Relaxed surfaces of NiPd3 (I4/mmm)

Miller indices refer to the conventional cell with roughly a = 3.9 Å, c = 7.7 Å. A slab's termination, or an adsorbate's site, needn't be the most stable one. Unless it was free, the lattice is the bulk crystal's, which may come from another functional.

A (100) slab (6 Ni and 18 Pd atoms, net moment 12.3 μB), relaxed in r2SCAN:
24
Lattice="3.8291 0 0 0 7.6466 0 0 0 23.8528" pbc="T T F"
Pd 1.915 1.847 7.119
Pd 1.915 5.799 7.119
Pd 0 3.823 7.168
Ni 0 0 7.352
Pd 0 1.906 9.048
Ni 1.915 3.823 8.99
Pd 0 5.741 9.048
Pd 1.915 0 9.123
Ni 0 0 10.983
Pd 1.915 1.943 10.972
Pd 0 3.823 10.968
Pd 1.915 5.703 10.972
Pd 1.915 0 12.885
Pd 0 1.88 12.88
Ni 1.915 3.823 12.87
Pd 0 5.767 12.88
Pd 0 3.823 14.73
Pd 1.915 1.917 14.805
Pd 1.915 5.729 14.805
Ni 0 0 14.863
Ni 1.915 3.823 16.501
Pd 1.915 0 16.684
Pd 0 1.976 16.734
Pd 0 5.671 16.734

A (312) slab (9 Ni and 27 Pd atoms, net moment 18.5 μB), relaxed in r2SCAN:
36
Lattice="4.6849 0 0 -1.5743 10.3654 0 0 0 23.5149" pbc="T T F"
Pd -0.573 4.466 7.14
Pd 3.005 1.934 7.235
Pd 0.792 9.643 7.208
Ni 0.002 7.101 7.342
Pd 2.311 6.27 8.135
Pd 0.693 1.161 8.232
Pd 3.123 8.863 8.248
Ni 1.597 3.762 8.337
Ni 3.087 0.473 9.384
Pd 3.919 3.079 9.465
Pd 0.009 5.629 9.462
Pd 0.811 8.205 9.451
Pd 1.567 2.317 10.604
Pd 2.347 4.97 10.618
Ni 3.115 7.519 10.6
Pd -0.803 10.09 10.573
Pd 3.911 1.636 11.74
Ni -0.009 4.238 11.757
Pd 0.755 6.84 11.775
Pd 1.546 9.421 11.757
Ni 1.551 0.957 12.915
Pd 2.319 3.505 12.897
Pd 3.099 6.159 12.911
Pd -0.79 8.752 12.941
Pd 3.855 0.27 14.064
Pd -0.028 2.846 14.053
Pd 0.747 5.397 14.05
Ni 1.579 8.002 14.13
Ni 3.069 4.713 15.177
Pd -0.712 7.315 15.283
Pd -0.032 9.978 15.267
Pd 2.355 2.205 15.38
Ni -0.021 1.375 16.173
Pd 1.661 6.542 16.279
Pd 2.299 9.198 16.306
Pd 0.554 4.01 16.375

A (213) slab (16 Ni and 48 Pd atoms, net moment 32.1 μB), relaxed in r2SCAN:
64
Lattice="4.6849 0 0 -1.5553 16.8359 0 0 0 25.6514" pbc="T T F"
Ni 0.029 0.183 7.408
Pd 2.342 1.333 7.538
Pd -0.73 9.783 7.632
Pd -0.023 2.691 7.902
Pd 1.552 11.122 7.894
Pd 2.328 3.951 8.228
Pd -0.777 12.381 8.15
Ni 1.582 13.623 8.584
Ni 0.001 5.206 8.692
Pd -0.784 14.949 8.712
Pd 2.363 6.515 8.9
Pd 1.535 16.155 9.139
Pd -0.019 7.772 9.236
Pd 2.301 9.107 9.602
Pd 0.795 0.69 9.666
Ni 3.122 2.046 9.967
Ni 0.022 10.468 9.951
Pd 0.789 3.329 10.421
Pd 2.39 11.764 10.364
Pd 0.018 13.122 10.643
Pd 3.114 4.645 10.729
Pd 2.361 14.403 10.991
Pd 0.785 5.96 11.088
Ni 3.121 7.252 11.375
Ni 0.006 15.679 11.368
Pd 3.868 0.153 11.719
Pd 0.783 8.572 11.768
Pd 3.125 9.863 12.089
Pd 1.544 1.423 12.154
Pd 0.781 11.182 12.432
Pd 3.878 2.741 12.51
Ni 3.132 12.496 12.785
Ni 1.543 4.052 12.866
Pd 0.797 13.807 13.142
Pd 3.895 5.367 13.219
Pd 3.132 15.126 13.497
Pd 1.55 6.686 13.563
Pd 3.893 7.977 13.884
Pd 0.808 16.395 13.932
Ni -0.016 0.869 14.283
Ni 1.554 9.296 14.276
Pd -0.794 10.589 14.563
Pd 2.314 2.145 14.661
Pd 1.561 11.903 14.922
Pd -0.027 3.426 15.008
Pd -0.798 13.22 15.231
Pd 2.286 4.784 15.288
Ni -0.032 6.08 15.701
Ni 1.553 14.502 15.685
Pd 2.374 7.442 16.049
Pd -0.805 15.858 15.985
Pd 0.01 8.777 16.416
Pd 3.141 0.394 16.512
Pd 2.312 10.033 16.751
Pd 0.775 1.599 16.939
Ni -0.011 11.342 16.959
Ni 3.093 2.925 17.068
Pd 2.347 12.597 17.423
Pd 0.768 4.168 17.501
Pd 0.013 13.858 17.749
Pd 3.123 5.427 17.757
Pd 0.721 6.766 18.019
Pd 2.334 15.216 18.113
Ni -0.039 16.365 18.243

A (213) slab (8 Ni and 24 Pd atoms, net moment 16.2 μB), relaxed in r2SCAN with the first 12 atoms held:
32
Lattice="4.6849 0 0 1.5648 8.4179 0 0 0 25.296" pbc="T T F"
Pd 3.12 4.645 10.694
Pd 5.463 5.952 11.049
Ni 3.12 7.258 11.404
Pd 3.898 0.146 11.76
Pd 1.555 1.453 12.115
Pd 3.898 2.759 12.47
Ni 1.555 4.065 12.826
Pd 3.898 5.372 13.181
Pd 1.555 6.678 13.536
Pd 3.898 7.984 13.892
Ni 4.675 0.873 14.247
Pd 2.333 2.179 14.602
Ni 0.036 0.112 7.426
Pd 2.356 1.28 7.541
Pd 4.679 2.639 7.87
Pd 2.348 3.91 8.181
Ni 4.689 5.166 8.63
Pd 2.351 6.479 8.779
Pd 4.666 7.712 9.178
Pd 0.797 0.664 9.669
Ni 3.137 2.019 9.947
Pd 0.798 3.33 10.365
Pd 4.676 3.475 14.953
Pd 2.307 4.8 15.26
Ni 4.665 6.082 15.68
Pd 2.369 7.441 16.032
Pd 3.133 0.355 16.428
Pd 0.756 1.595 16.769
Ni 3.1 2.908 17
Pd 0.789 4.148 17.454
Pd 3.139 5.409 17.73
Pd 5.42 6.745 18.006

A (116) slab (9 Ni and 27 Pd atoms, net moment 17.7 μB), relaxed in r2SCAN:
36
Lattice="5.4152 0 0 0 8.9776 0 0 0 23.5047" pbc="T T F"
Pd 1.348 3.741 7.248
Pd 4.067 3.741 7.248
Pd 2.708 7.93 7.166
Ni 0 8.212 7.34
Pd 1.359 1.191 8.156
Pd 4.056 1.191 8.156
Pd 0 5.82 8.172
Ni 2.708 5.673 8.356
Ni 0 3.265 9.392
Pd 2.708 3.191 9.461
Pd 1.362 7.756 9.491
Pd 4.053 7.756 9.491
Pd 0 0.849 10.536
Ni 2.708 0.818 10.586
Pd 1.336 5.282 10.6
Pd 4.08 5.282 10.6
Pd 1.35 2.846 11.752
Pd 4.065 2.846 11.752
Ni 0 7.334 11.752
Pd 2.708 7.334 11.752
Pd 1.336 0.409 12.905
Pd 4.08 0.409 12.905
Ni 2.708 4.874 12.919
Pd 0 4.842 12.968
Pd 2.708 2.5 14.044
Pd 1.362 6.913 14.014
Pd 4.053 6.913 14.014
Ni 0 2.426 14.113
Ni 2.708 0.019 15.149
Pd 1.359 4.501 15.348
Pd 4.056 4.501 15.348
Pd 0 8.849 15.333
Ni 0 6.457 16.165
Pd 1.348 1.951 16.257
Pd 4.067 1.951 16.257
Pd 2.708 6.739 16.338

A (301) slab (18 Ni and 54 Pd atoms, net moment 36 μB), relaxed in r2SCAN:
72
Lattice="7.6582 0 0 -1.9146 11.6286 0 0 0 25.6105" pbc="T T F"
Ni -0.017 0.118 7.441
Pd 1.859 1.932 7.494
Pd 5.779 1.95 7.497
Pd 3.81 3.805 7.844
Pd -0.001 3.852 7.794
Pd 1.915 5.803 8.08
Pd 5.724 5.778 8.081
Ni -0.023 7.466 8.581
Ni 3.825 7.569 8.584
Pd 1.887 9.273 8.61
Pd 5.736 9.337 8.59
Pd 0.011 11.249 8.942
Pd 3.763 11.231 8.894
Pd 3.813 1.523 9.297
Pd -0.01 1.59 9.368
Ni 1.936 3.475 9.609
Ni 5.71 3.469 9.61
Pd -0.011 5.359 9.98
Pd 3.819 5.37 10.012
Pd 1.887 7.236 10.376
Pd 5.734 7.25 10.356
Pd 3.817 9.131 10.564
Pd -0.005 9.161 10.594
Ni 1.908 10.98 10.846
Ni 5.747 10.968 10.81
Pd 1.913 1.248 11.212
Pd 5.716 1.213 11.173
Pd 3.819 3.118 11.546
Pd -0.031 3.134 11.554
Pd 1.902 4.996 11.862
Pd 5.742 4.996 11.858
Ni 0.005 6.947 12.205
Ni 3.824 6.934 12.204
Pd 5.754 8.831 12.529
Pd 1.913 8.857 12.51
Pd -0.022 10.685 12.83
Pd 3.851 10.681 12.78
Pd -0.01 0.906 13.082
Pd 3.831 0.88 13.101
Ni 1.92 2.803 13.407
Ni 5.738 2.791 13.406
Pd 3.841 4.742 13.749
Pd 0.001 4.742 13.753
Pd 1.925 6.619 14.064
Pd 5.774 6.603 14.057
Pd 0.028 8.524 14.437
Pd 3.831 8.489 14.398
Ni 1.921 10.386 14.765
Ni 5.74 10.398 14.801
Pd 1.927 0.606 15.046
Pd 5.748 0.577 15.016
Pd 3.856 2.501 15.235
Pd 0.01 2.487 15.255
Pd 1.925 4.368 15.599
Pd 5.754 4.378 15.631
Ni 0.034 6.268 16.001
Ni 3.808 6.262 16.002
Pd 5.754 8.148 16.243
Pd 1.931 8.214 16.314
Pd 0.066 10.135 16.717
Pd 3.818 10.117 16.668
Pd 0.007 0.4 17.02
Pd 3.856 0.464 17
Ni 1.919 2.169 17.026
Ni 5.767 2.271 17.03
Pd 3.829 3.935 17.531
Pd 0.02 3.96 17.53
Pd 1.933 5.933 17.767
Pd 5.745 5.886 17.816
Pd -0.036 7.787 18.114
Pd 3.885 7.805 18.117
Ni 5.761 9.619 18.169
